Relaxed structures: amorphous Al0.8Tb0.2O0.91N0.39 on 4H-SiC

The learned potential PET-MAD made the insulator by melting and quenching. DFT then relaxed each cell, the stacks only partly.

A periodic stack with two interfaces, and hydrogen caps where the channel is cut (Al40C120H24N22O54Si120Tb10), relaxed in r2SCAN:
390
Lattice="9.2284 5.328 0 -9.2284 5.328 0 0 0 45.2397" pbc="T T T"
Si 0.025 5.275 0.008
Si 9.21 5.332 0.025
Si 1.523 2.664 0.058
Si 4.627 2.688 0.065
Si 6.149 5.345 0.07
Si -1.53 7.995 0.054
C -4.623 4.45 0.467
C -0.025 1.789 0.642
C 3.083 1.783 0.621
C -1.553 4.442 0.592
C 1.558 4.43 0.65
C 7.679 4.446 0.648
C -7.695 4.455 0.626
C 4.598 4.47 0.62
C -3.073 7.103 0.646
C 0.007 7.09 0.594
C 3.063 7.111 0.647
C 6.126 7.113 0.631
Si -0.007 1.781 2.518
Si -7.686 4.443 2.508
Si -4.617 4.442 2.459
Si -1.544 4.441 2.492
Si 1.544 4.438 2.525
Si 4.608 4.449 2.52
Si 7.689 4.441 2.532
Si -6.15 7.101 2.516
Si -3.074 7.096 2.519
Si 0.002 7.099 2.502
Si 3.076 7.104 2.516
Si 6.146 7.105 2.519
C -1.538 0.888 3.142
C 1.538 0.888 3.142
C -6.152 3.552 3.142
C -3.076 3.552 3.142
C 0 3.552 3.142
C 3.076 3.552 3.142
C 6.152 3.552 3.142
C -4.614 6.216 3.142
C -1.538 6.216 3.142
C 1.538 6.216 3.142
C 4.614 6.216 3.142
C 0 8.88 3.142
Si -1.538 0.888 5.036
Si 1.538 0.888 5.036
Si -6.152 3.552 5.036
Si -3.076 3.552 5.036
Si 0 3.552 5.036
Si 3.076 3.552 5.036
Si 6.152 3.552 5.036
Si -4.614 6.216 5.036
Si -1.538 6.216 5.036
Si 1.538 6.216 5.036
Si 4.614 6.216 5.036
Si 0 8.88 5.036
C -3.076 1.776 5.666
C 0 1.776 5.666
C 3.076 1.776 5.666
C -7.69 4.44 5.666
C -4.614 4.44 5.666
C -1.538 4.44 5.666
C 1.538 4.44 5.666
C 4.614 4.44 5.666
C 7.69 4.44 5.666
C -3.076 7.104 5.666
C 0 7.104 5.666
C 3.076 7.104 5.666
Si -3.076 1.776 7.554
Si 0 1.776 7.554
Si 3.076 1.776 7.554
Si -7.69 4.44 7.554
Si -4.614 4.44 7.554
Si -1.538 4.44 7.554
Si 1.538 4.44 7.554
Si 4.614 4.44 7.554
Si 7.69 4.44 7.554
Si -3.076 7.104 7.554
Si 0 7.104 7.554
Si 3.076 7.104 7.554
C 0 0 8.178
C -4.614 2.664 8.178
C -1.538 2.664 8.178
C 1.538 2.664 8.178
C 4.614 2.664 8.178
C -6.152 5.328 8.178
C -3.076 5.328 8.178
C 0 5.328 8.178
C 3.076 5.328 8.178
C 6.152 5.328 8.178
C -1.538 7.992 8.178
C 1.538 7.992 8.178
Si 0 0 10.071
Si -4.614 2.664 10.071
Si -1.538 2.664 10.071
Si 1.538 2.664 10.071
Si 4.614 2.664 10.071
Si -6.152 5.328 10.071
Si -3.076 5.328 10.071
Si 0 5.328 10.071
Si 3.076 5.328 10.071
Si 6.152 5.328 10.071
Si -1.538 7.992 10.071
Si 1.538 7.992 10.071
C -3.076 1.776 10.702
C 0 1.776 10.702
C 3.076 1.776 10.702
C -7.69 4.44 10.702
C -4.614 4.44 10.702
C -1.538 4.44 10.702
C 1.538 4.44 10.702
C 4.614 4.44 10.702
C 7.69 4.44 10.702
C -3.076 7.104 10.702
C 0 7.104 10.702
C 3.076 7.104 10.702
H -3.076 1.776 11.772
H 0 1.776 11.772
H 3.076 1.776 11.772
H -7.69 4.44 11.772
H -4.614 4.44 11.772
H -1.538 4.44 11.772
H 1.538 4.44 11.772
H 4.614 4.44 11.772
H 7.69 4.44 11.772
H -3.076 7.104 11.772
H 0 7.104 11.772
H 3.076 7.104 11.772
H -3.076 1.776 15.632
H 0 1.776 15.632
H 3.076 1.776 15.632
H -7.69 4.44 15.632
H -4.614 4.44 15.632
H -1.538 4.44 15.632
H 1.538 4.44 15.632
H 4.614 4.44 15.632
H 7.69 4.44 15.632
H -3.076 7.104 15.632
H 0 7.104 15.632
H 3.076 7.104 15.632
C -3.076 1.776 16.702
C 0 1.776 16.702
C 3.076 1.776 16.702
C -7.69 4.44 16.702
C -4.614 4.44 16.702
C -1.538 4.44 16.702
C 1.538 4.44 16.702
C 4.614 4.44 16.702
C 7.69 4.44 16.702
C -3.076 7.104 16.702
C 0 7.104 16.702
C 3.076 7.104 16.702
Si 0 0 17.333
Si -4.614 2.664 17.333
Si -1.538 2.664 17.333
Si 1.538 2.664 17.333
Si 4.614 2.664 17.333
Si -6.152 5.328 17.333
Si -3.076 5.328 17.333
Si 0 5.328 17.333
Si 3.076 5.328 17.333
Si 6.152 5.328 17.333
Si -1.538 7.992 17.333
Si 1.538 7.992 17.333
C 0 0 19.227
C -4.614 2.664 19.227
C -1.538 2.664 19.227
C 1.538 2.664 19.227
C 4.614 2.664 19.227
C -6.152 5.328 19.227
C -3.076 5.328 19.227
C 0 5.328 19.227
C 3.076 5.328 19.227
C 6.152 5.328 19.227
C -1.538 7.992 19.227
C 1.538 7.992 19.227
Si -3.076 1.776 19.85
Si 0 1.776 19.85
Si 3.076 1.776 19.85
Si -7.69 4.44 19.85
Si -4.614 4.44 19.85
Si -1.538 4.44 19.85
Si 1.538 4.44 19.85
Si 4.614 4.44 19.85
Si 7.69 4.44 19.85
Si -3.076 7.104 19.85
Si 0 7.104 19.85
Si 3.076 7.104 19.85
C -3.076 1.776 21.738
C 0 1.776 21.738
C 3.076 1.776 21.738
C -7.69 4.44 21.738
C -4.614 4.44 21.738
C -1.538 4.44 21.738
C 1.538 4.44 21.738
C 4.614 4.44 21.738
C 7.69 4.44 21.738
C -3.076 7.104 21.738
C 0 7.104 21.738
C 3.076 7.104 21.738
Si -1.538 0.888 22.369
Si 1.538 0.888 22.369
Si -6.152 3.552 22.369
Si -3.076 3.552 22.369
Si 0 3.552 22.369
Si 3.076 3.552 22.369
Si 6.152 3.552 22.369
Si -4.614 6.216 22.369
Si -1.538 6.216 22.369
Si 1.538 6.216 22.369
Si 4.614 6.216 22.369
Si 0 8.88 22.369
C -1.538 0.888 24.262
C 1.538 0.888 24.262
C -6.152 3.552 24.262
C -3.076 3.552 24.262
C 0 3.552 24.262
C 3.076 3.552 24.262
C 6.152 3.552 24.262
C -4.614 6.216 24.262
C -1.538 6.216 24.262
C 1.538 6.216 24.262
C 4.614 6.216 24.262
C 0 8.88 24.262
Si -3.074 1.774 24.878
Si 0.003 1.774 24.886
Si -4.61 4.44 24.918
Si -1.534 4.449 24.927
Si 1.536 4.44 24.883
Si 4.627 4.434 24.883
Si -6.155 7.096 24.907
Si -3.08 7.099 24.926
Si -0.012 7.102 24.892
Si 3.088 7.109 24.882
Si -1.538 9.757 24.876
Si 1.535 9.761 24.871
C -3.054 1.77 26.74
C -1.52 9.736 26.739
C 0.013 1.765 26.784
C -4.611 4.432 26.824
C 4.654 4.427 26.762
C 1.553 4.451 26.768
C -6.176 7.074 26.806
C -3.092 7.094 26.828
C -0.023 7.1 26.786
C 3.112 7.109 26.791
C 1.53 9.733 26.756
C -1.512 4.456 26.864
Si 3.13 5.313 27.279
Si 1.53 7.947 27.329
Si -0.01 10.626 27.326
Si -4.542 2.662 27.439
Si -1.527 2.655 27.361
Si 1.54 2.678 27.425
Si 4.575 2.651 27.437
Si -6.179 5.282 27.426
Si 6.222 5.321 27.403
Si -3.087 5.327 27.544
Si 0.047 5.361 27.463
Si -1.564 7.991 27.469
O -1.524 2.569 29.018
O 1.524 2.864 29.044
O 3.209 5.363 28.956
O 1.491 7.91 29.006
O 0.012 10.55 29.01
O -4.283 2.571 29.093
O -6.385 5.119 29.057
N 6.386 5.329 29.106
O 0.269 5.545 29.132
O -1.677 8.032 29.122
N 4.47 2.711 29.155
N -3.164 5.254 29.259
Al 1.409 9.573 29.689
Al -1.34 0.968 29.94
Al 6.033 3.549 29.974
Al 1.888 6.123 29.956
Al 4.949 6.345 30.121
Al -2.89 3.531 30.213
Al 3.402 3.91 30.2
Al -4.472 6.436 30.197
Al 0.545 3.308 30.481
Tb -1.517 6.141 30.84
O 3.153 7.101 30.846
O -1.067 3.894 31.131
N 1.858 4.52 31.126
N 4.854 4.672 31.093
O -3.204 7.426 31.113
N 0.137 1.585 31.211
N -2.778 1.679 31.26
N 1.178 9.372 31.518
N -5.772 6.289 31.597
O -3.391 4.51 31.665
Al -7.632 5.955 31.898
Al -1.29 2.346 32.228
Al 2.503 8.076 32.158
Al 5.91 5.468 32.333
Al -4.673 5.027 32.646
Al -0.381 8.998 32.632
O 7.492 4.771 32.754
Al 2.074 4.798 32.976
N -0.944 7.247 33.06
Al -5.669 7.277 33.238
N -5.684 3.686 33.44
N 2.232 6.65 33.445
O 3.417 3.667 33.633
O -4.177 6.39 33.741
O 0.672 4.082 33.775
N -7.307 6.372 33.785
O 5.094 5.881 33.926
N -1.141 2.084 34.032
Al -2.581 7.177 34.168
Al 0.583 7.184 34.217
Al 3.901 7.277 34.209
O 0.604 9.094 34.164
Al 0.694 2.357 34.265
Al -7.058 4.612 34.48
O -3.249 8.736 34.776
Al 4.495 4.386 35.023
Tb 7.458 5.335 35.099
Tb -1.271 3.964 35.394
O -1.982 6.043 35.416
O 0.814 6.849 35.901
O 4.309 7.482 35.901
O 0.745 2.837 36.026
O -6.834 4.321 36.204
O 3.163 4.544 36.187
O 5.741 5.272 36.639
O -1.235 9.161 36.711
O -1.909 1.995 36.788
O -6.004 7.058 36.86
Al 2.307 3.248 36.957
Al 5.556 7.022 37.106
Tb 2.425 7.424 37.182
Al -7 5.649 37.332
Tb -0.901 6.603 37.296
O 0.427 0.618 37.465
Al -0.207 2.372 37.517
Al 6.392 3.974 37.777
N -1.011 4.232 37.862
Al -0.231 9.747 38.045
N -2.456 7.494 38.5
O 0.945 8.528 38.519
N 1.331 2.953 38.628
O 4.796 3.863 38.693
Tb -4.58 6.942 38.667
N 4.771 7.826 38.652
O 1.197 6.062 38.81
Al 0.396 4.496 39.078
O 7.577 4.645 39.103
N -6.455 5.472 39.061
Tb -2.424 3.644 39.744
Al -5.539 4.051 39.73
Al 1.962 1.67 39.91
Al -1.871 8.421 39.999
Al 1.241 7.406 40.11
O -4.052 5.039 40.296
Al 4.453 6.937 40.289
Al 4.547 3.854 40.444
O -0.477 4.458 40.679
O -0.405 7.804 40.685
N 3.357 2.511 40.786
N 2.996 8.034 40.811
O 3.983 5.398 40.973
O -3.216 1.999 41.137
O 0.896 1.367 41.236
N -3.171 8.404 41.266
O 1.35 6.256 41.594
Tb 1.759 4.13 42.047
Tb -4.661 6.405 42.133
Tb -0.9 6.29 42.214
Al 2.68 7.112 42.534
Al 1.232 0.941 42.848
Al 6.238 3.631 42.938
Al 6.128 7.07 42.852
O -6.357 5.588 43.484
O -2.963 5.551 43.468
O 4.559 7.675 43.53
O -1.768 2.56 43.6
O 1.503 2.561 43.645
O 0.134 5.091 43.64
O 6.176 5.338 43.578
O 2.945 5.466 43.56
O 1.677 8.032 43.627
O -1.609 8.081 43.643
O 0.012 0.047 43.654
O 4.788 2.802 43.66
Si -3.044 5.364 45.115
Si -1.564 2.665 45.213
Si -6.197 5.357 45.164
Si 3.046 5.36 45.208
Si 1.547 8.012 45.229
Si 4.571 7.957 45.196

A periodic stack with two interfaces, and hydrogen caps where the channel is cut (Al40C120H24N22O54Si120Tb10), relaxed in r2SCAN:
390
Lattice="9.2284 5.328 0 -9.2284 5.328 0 0 0 45.0078" pbc="T T T"
Si 1.544 2.689 -0.002
Si -3.003 5.345 0.028
Si 3.104 5.328 0.009
Si -6.173 5.406 0.046
Si -1.485 7.998 0.04
Si -0.004 5.327 0.191
C -3.086 1.788 0.468
C 0.009 1.778 0.571
C 3.077 1.824 0.638
C 4.62 4.417 0.624
C -4.61 4.497 0.593
C -3.033 7.12 0.622
C 3.108 7.121 0.608
C 1.552 9.74 0.575
C -1.506 9.777 0.635
C -1.524 4.408 0.698
C 1.562 4.441 0.652
C 0.026 7.111 0.688
Si -3.08 1.781 2.45
Si -0.003 1.777 2.488
Si 3.076 1.79 2.52
Si -4.614 4.447 2.498
Si -1.539 4.425 2.541
Si 1.548 4.432 2.532
Si 4.615 4.433 2.505
Si -3.068 7.109 2.51
Si 0.006 7.11 2.549
Si 3.086 7.111 2.501
Si -1.532 9.769 2.514
Si 1.539 9.755 2.497
C -1.538 0.888 3.142
C 1.538 0.888 3.142
C -6.152 3.552 3.142
C -3.076 3.552 3.142
C 0 3.552 3.142
C 3.076 3.552 3.142
C 6.152 3.552 3.142
C -4.614 6.216 3.142
C -1.538 6.216 3.142
C 1.538 6.216 3.142
C 4.614 6.216 3.142
C 0 8.88 3.142
Si -1.538 0.888 5.036
Si 1.538 0.888 5.036
Si -6.152 3.552 5.036
Si -3.076 3.552 5.036
Si 0 3.552 5.036
Si 3.076 3.552 5.036
Si 6.152 3.552 5.036
Si -4.614 6.216 5.036
Si -1.538 6.216 5.036
Si 1.538 6.216 5.036
Si 4.614 6.216 5.036
Si 0 8.88 5.036
C -3.076 1.776 5.666
C 0 1.776 5.666
C 3.076 1.776 5.666
C -7.69 4.44 5.666
C -4.614 4.44 5.666
C -1.538 4.44 5.666
C 1.538 4.44 5.666
C 4.614 4.44 5.666
C 7.69 4.44 5.666
C -3.076 7.104 5.666
C 0 7.104 5.666
C 3.076 7.104 5.666
Si -3.076 1.776 7.554
Si 0 1.776 7.554
Si 3.076 1.776 7.554
Si -7.69 4.44 7.554
Si -4.614 4.44 7.554
Si -1.538 4.44 7.554
Si 1.538 4.44 7.554
Si 4.614 4.44 7.554
Si 7.69 4.44 7.554
Si -3.076 7.104 7.554
Si 0 7.104 7.554
Si 3.076 7.104 7.554
C 0 0 8.178
C -4.614 2.664 8.178
C -1.538 2.664 8.178
C 1.538 2.664 8.178
C 4.614 2.664 8.178
C -6.152 5.328 8.178
C -3.076 5.328 8.178
C 0 5.328 8.178
C 3.076 5.328 8.178
C 6.152 5.328 8.178
C -1.538 7.992 8.178
C 1.538 7.992 8.178
Si 0 0 10.071
Si -4.614 2.664 10.071
Si -1.538 2.664 10.071
Si 1.538 2.664 10.071
Si 4.614 2.664 10.071
Si -6.152 5.328 10.071
Si -3.076 5.328 10.071
Si 0 5.328 10.071
Si 3.076 5.328 10.071
Si 6.152 5.328 10.071
Si -1.538 7.992 10.071
Si 1.538 7.992 10.071
C -3.076 1.776 10.702
C 0 1.776 10.702
C 3.076 1.776 10.702
C -7.69 4.44 10.702
C -4.614 4.44 10.702
C -1.538 4.44 10.702
C 1.538 4.44 10.702
C 4.614 4.44 10.702
C 7.69 4.44 10.702
C -3.076 7.104 10.702
C 0 7.104 10.702
C 3.076 7.104 10.702
H -3.076 1.776 11.772
H 0 1.776 11.772
H 3.076 1.776 11.772
H -7.69 4.44 11.772
H -4.614 4.44 11.772
H -1.538 4.44 11.772
H 1.538 4.44 11.772
H 4.614 4.44 11.772
H 7.69 4.44 11.772
H -3.076 7.104 11.772
H 0 7.104 11.772
H 3.076 7.104 11.772
H -3.076 1.776 15.632
H 0 1.776 15.632
H 3.076 1.776 15.632
H -7.69 4.44 15.632
H -4.614 4.44 15.632
H -1.538 4.44 15.632
H 1.538 4.44 15.632
H 4.614 4.44 15.632
H 7.69 4.44 15.632
H -3.076 7.104 15.632
H 0 7.104 15.632
H 3.076 7.104 15.632
C -3.076 1.776 16.702
C 0 1.776 16.702
C 3.076 1.776 16.702
C -7.69 4.44 16.702
C -4.614 4.44 16.702
C -1.538 4.44 16.702
C 1.538 4.44 16.702
C 4.614 4.44 16.702
C 7.69 4.44 16.702
C -3.076 7.104 16.702
C 0 7.104 16.702
C 3.076 7.104 16.702
Si 0 0 17.333
Si -4.614 2.664 17.333
Si -1.538 2.664 17.333
Si 1.538 2.664 17.333
Si 4.614 2.664 17.333
Si -6.152 5.328 17.333
Si -3.076 5.328 17.333
Si 0 5.328 17.333
Si 3.076 5.328 17.333
Si 6.152 5.328 17.333
Si -1.538 7.992 17.333
Si 1.538 7.992 17.333
C 0 0 19.227
C -4.614 2.664 19.227
C -1.538 2.664 19.227
C 1.538 2.664 19.227
C 4.614 2.664 19.227
C -6.152 5.328 19.227
C -3.076 5.328 19.227
C 0 5.328 19.227
C 3.076 5.328 19.227
C 6.152 5.328 19.227
C -1.538 7.992 19.227
C 1.538 7.992 19.227
Si -3.076 1.776 19.85
Si 0 1.776 19.85
Si 3.076 1.776 19.85
Si -7.69 4.44 19.85
Si -4.614 4.44 19.85
Si -1.538 4.44 19.85
Si 1.538 4.44 19.85
Si 4.614 4.44 19.85
Si 7.69 4.44 19.85
Si -3.076 7.104 19.85
Si 0 7.104 19.85
Si 3.076 7.104 19.85
C -3.076 1.776 21.738
C 0 1.776 21.738
C 3.076 1.776 21.738
C -7.69 4.44 21.738
C -4.614 4.44 21.738
C -1.538 4.44 21.738
C 1.538 4.44 21.738
C 4.614 4.44 21.738
C 7.69 4.44 21.738
C -3.076 7.104 21.738
C 0 7.104 21.738
C 3.076 7.104 21.738
Si -1.538 0.888 22.369
Si 1.538 0.888 22.369
Si -6.152 3.552 22.369
Si -3.076 3.552 22.369
Si 0 3.552 22.369
Si 3.076 3.552 22.369
Si 6.152 3.552 22.369
Si -4.614 6.216 22.369
Si -1.538 6.216 22.369
Si 1.538 6.216 22.369
Si 4.614 6.216 22.369
Si 0 8.88 22.369
C -1.538 0.888 24.262
C 1.538 0.888 24.262
C -6.152 3.552 24.262
C -3.076 3.552 24.262
C 0 3.552 24.262
C 3.076 3.552 24.262
C 6.152 3.552 24.262
C -4.614 6.216 24.262
C -1.538 6.216 24.262
C 1.538 6.216 24.262
C 4.614 6.216 24.262
C 0 8.88 24.262
Si -0.004 1.773 24.905
Si -7.702 4.447 24.902
Si -4.609 4.432 24.879
Si -1.538 4.433 24.861
Si 1.54 4.432 24.892
Si 4.61 4.437 24.916
Si 7.681 4.444 24.902
Si -6.15 7.103 24.894
Si -3.074 7.105 24.893
Si -0.006 7.104 24.874
Si 3.076 7.104 24.893
Si 6.143 7.097 24.905
C -0.029 1.772 26.802
C -4.599 4.416 26.773
C -1.546 4.414 26.75
C 1.516 4.411 26.773
C 4.581 4.431 26.819
C 7.658 4.452 26.791
C -6.153 7.083 26.769
C -3.069 7.097 26.773
C -0.023 7.099 26.755
C 3.055 7.11 26.774
C 6.115 7.094 26.835
C 1.5 9.785 26.832
Si -6.146 5.312 27.338
Si -0.018 5.309 27.297
Si -1.565 2.658 27.383
Si -3.044 5.319 27.352
Si -1.541 8.009 27.419
Si 1.504 7.993 27.367
Si 4.569 7.982 27.438
Si 1.541 2.624 27.46
Si 3.02 5.312 27.451
Si 6.103 5.308 27.471
Si 9.167 5.346 27.471
Si -4.629 7.973 27.451
O 1.605 2.485 29.037
O -5.881 5.192 28.978
O -2.949 5.254 29.035
O -0.089 5.339 28.979
O 1.396 7.919 29.001
O -1.648 2.706 29.08
N 2.898 5.442 29.141
O 8.957 5.413 29.129
N -4.487 7.869 29.15
O -1.543 8.169 29.058
O 4.467 7.928 29.186
N 6.06 5.344 29.279
Al -4.433 6.172 29.723
Al 1.352 6.23 29.719
Al -1.603 1.004 29.919
Al -3.052 8.756 29.874
Al -1.279 4.405 29.996
Al 4.381 6.076 29.954
Al -5.464 3.935 30.241
Tb 0.226 8.915 30.92
O -0.094 3.445 31.018
Tb 1.838 2.426 31.173
N -4.815 5.353 31.277
N 0.934 6.703 31.373
O -2.77 8.23 31.48
O 2.596 8.808 31.461
O -1.864 4.871 31.635
N -1.683 1.081 31.75
N 4.165 6.254 31.782
N -8.052 5.737 32.026
Al -1.439 3.035 32.248
Al 2.517 7.195 32.222
Al -6.328 5.191 32.522
Al 5.845 6.57 32.491
Tb -3.235 6.427 32.59
O 2.376 3.981 32.86
O -3.079 2.905 32.973
Tb 0.406 5.25 32.984
Al -0.353 0.293 33.076
O -0.477 9.122 33.076
O -0.254 3.105 33.535
N -5.701 6.847 33.501
Al 3.6 5.269 33.575
N 2.223 6.512 33.893
O -5.788 4.173 33.991
O 5.422 5.898 34.099
Al 2.684 2.921 34.332
O -1.062 6.46 34.332
O -3.479 5.28 34.59
Al -0.687 8.22 34.575
Al -5.226 5.672 34.742
N -0.937 0.707 34.906
Tb -4.088 3.038 34.907
O 3.755 4.169 34.995
Al -0.363 2.448 35.163
Al 6.674 5.194 35.2
O -2.191 8.775 35.326
Al -2.003 5.485 35.602
Al 1.776 7.022 35.622
O 0.627 8.413 35.758
N 1.478 2.715 35.855
N -1.164 3.899 36.106
O 3.494 7.386 36.149
O -5.722 5.797 36.404
Al 0.552 4.15 36.809
O 5.946 5.041 36.802
O -2.762 6.636 36.762
N 1.408 5.739 36.938
O -3.828 4.123 36.973
Tb 3.742 5.182 37.012
Al -3.005 8.469 37.023
Al 2.596 1.862 37.122
Al -4.219 5.969 37.532
Tb -0.209 10.116 37.519
N 4.343 2.604 37.817
Tb -5.913 3.537 37.751
O -1.758 8.759 38.323
N 1.623 1.013 38.442
O -1.134 1.397 38.522
Tb -2.451 3.206 38.512
O 0.248 3.757 38.597
O 4.646 7.383 38.71
O 1.26 8.634 38.676
O -4.988 5.215 38.94
Al 0.351 2.087 39.194
Tb 0.439 5.945 39.205
O 3.49 4.839 39.274
O -1.665 6.168 39.365
Al 4.122 3.187 39.643
Al -6.372 5.912 39.768
Al 3.942 6.398 39.927
Al -1.877 7.845 39.869
Al 1.37 8.666 40.433
O -2.508 3.021 40.8
O 2.587 7.281 40.781
N -3.481 8.415 40.757
N 3.185 2.048 40.859
N -0.285 8.095 41.042
O 0.263 2.103 41.066
N -7.138 4.858 41.113
O 0.422 5.223 41.318
O 7.498 5.354 41.325
O 4.707 6.021 41.422
Al -1.47 1.781 41.602
O -4.279 5.24 41.571
Al 5.826 4.715 41.737
Al -4.412 7.073 41.793
Al 1.807 1.351 42.057
Al -3.088 3.934 42.307
Al -5.719 4.473 42.256
Al -0.792 9.444 42.303
Al 0.09 6.762 42.421
Al 0.165 3.871 42.48
Al 3.356 6.85 42.464
N -1.453 2.896 43.122
N -4.832 3.002 43.105
O 1.428 2.741 43.297
O 1.564 7.623 43.29
O 0.064 10.617 43.319
O 6.238 4.924 43.411
O -2.806 5.278 43.449
O 3.108 5.409 43.403
O -6.345 5.657 43.413
O -4.534 7.826 43.362
O -1.175 8 43.398
O -0.013 5.348 43.572
Si -1.517 2.692 44.876
Si -4.644 2.754 44.887
Si -9.207 5.325 44.98
Si 6.157 5.268 44.985
Si 1.557 7.924 44.975
Si -4.577 7.971 44.965
